Relaxed structures from a DFT study of gaseous SnF4(thf); name: tetrafluoro(tetrahydrofuran)tin

They can include metastable forms and fragments. An ion may have rearranged or come apart. Learned potentials proposed many of the starting structures.

The neutral form of SnF4(thf) (4 C, 4 F, 8 H, 1 O and 1 Sn atoms, singlet), relaxed in ωB97X-D3(BJ):
18
pbc="F F F"
Sn -2.268 -1.022 -0.204
F -2.198 0.124 1.32
F -1.423 -2.716 -0.015
F -4.062 -1.623 -0.034
F -2.45 -0.139 -1.878
C 1.939 0.133 0.397
C 1.19 1.449 0.165
C 0.058 1.034 -0.765
O -0.193 -0.371 -0.441
C 0.803 -0.868 0.506
H 2.564 0.144 1.302
H 2.583 -0.108 -0.464
H 0.781 1.828 1.115
H 1.817 2.235 -0.279
H -0.871 1.598 -0.613
H 0.333 1.069 -1.829
H 0.35 -0.872 1.51
H 1.047 -1.894 0.207

The cation of SnF4(thf) (4 C, 4 F, 8 H, 1 O and 1 Sn atoms, charge +1, doublet), relaxed in ωB97X-D3(BJ):
18
pbc="F F F"
Sn -3.324 0.099 0.234
F -4.501 -1.128 -0.531
F -4.058 1.787 0.538
F -1.778 0.274 -0.862
F -2.487 -0.584 1.782
C 1.953 0.548 -0.696
C 1.207 0.798 0.624
C 0.761 -0.6 1.019
O 0.647 -1.349 -0.188
C 1.183 -0.622 -1.286
H 1.946 1.418 -1.366
H 3.001 0.257 -0.523
H 1.837 1.259 1.396
H 0.325 1.437 0.468
H -0.192 -0.74 1.564
H 1.524 -1.182 1.593
H 0.258 -0.315 -1.834
H 1.698 -1.357 -1.931

The anion of SnF4(thf) (4 C, 4 F, 8 H, 1 O and 1 Sn atoms, charge -1, doublet), relaxed in ωB97X-D3(BJ):
18
pbc="F F F"
Sn -2.219 -0.191 2.233
F -1.584 -1.917 1.578
F -0.52 0.578 2.811
F -2.161 0.694 0.417
F -2.771 -0.847 4.052
C 1.138 0.924 -0.214
C 1.119 -0.621 -0.143
C 0.304 -1.018 -1.378
O 0.519 0.031 -2.324
C 0.443 1.231 -1.553
H 2.17 1.309 -0.204
H 0.594 1.368 0.631
H 2.142 -1.028 -0.211
H 0.659 -0.994 0.782
H -0.769 -1.084 -1.122
H 0.624 -1.962 -1.845
H 0.926 2.032 -2.136
H -0.616 1.492 -1.377

The neutral form of SnF3(thf) (4 C, 3 F, 8 H, 1 O and 1 Sn atoms, doublet), relaxed in ωB97X-D3(BJ):
17
pbc="F F F"
Sn -1.037 -2.162 1.514
F -2.025 -2.141 -0.172
F 0.778 -2.871 1.37
F -1.559 -0.767 2.781
C 0.163 1.711 -0.396
C 1.209 0.762 -1.031
C 0.753 -0.64 -0.626
O -0.033 -0.418 0.572
C -0.813 0.779 0.323
H -0.36 2.323 -1.144
H 0.642 2.394 0.319
H 1.256 0.857 -2.125
H 2.213 0.971 -0.635
H 1.557 -1.334 -0.356
H 0.099 -1.103 -1.382
H -1.672 0.501 -0.31
H -1.171 1.136 1.296

The cation of SnF3(thf) (4 C, 3 F, 8 H, 1 O and 1 Sn atoms, charge +1, singlet), relaxed in ωB97X-D3(BJ):
17
pbc="F F F"
Sn -1.673 1.782 0.897
F -1.567 3.074 -0.44
F -0.87 2.176 2.531
F -3.33 0.944 1.026
C 1.015 -1.499 0.09
C 1.127 -0.704 -1.218
C -0.154 0.103 -1.256
O -0.414 0.37 0.198
C 0.448 -0.494 1.074
H 0.331 -2.354 -0.025
H 1.985 -1.881 0.435
H 2.003 -0.038 -1.203
H 1.207 -1.355 -2.1
H -1.022 -0.462 -1.623
H -0.083 1.082 -1.75
H -0.206 -0.915 1.849
H 1.202 0.172 1.517

The anion of SnF3(thf) (4 C, 3 F, 8 H, 1 O and 1 Sn atoms, charge -1, singlet), relaxed in ωB97X-D3(BJ):
17
pbc="F F F"
Sn 2.283 -2.38 -1.23
F 2.082 -1.182 0.361
F 1.842 -0.923 -2.53
F 0.399 -3.046 -1.113
C -1.179 -0.207 -0.055
C -0.359 0.941 -0.69
C 0.284 1.632 0.522
O -0.55 1.316 1.639
C -0.895 -0.058 1.446
H -0.866 -1.193 -0.428
H -2.255 -0.08 -0.26
H -1.015 1.639 -1.235
H 0.401 0.56 -1.388
H 1.299 1.231 0.691
H 0.331 2.731 0.442
H -0.044 -0.7 1.735
H -1.759 -0.279 2.093
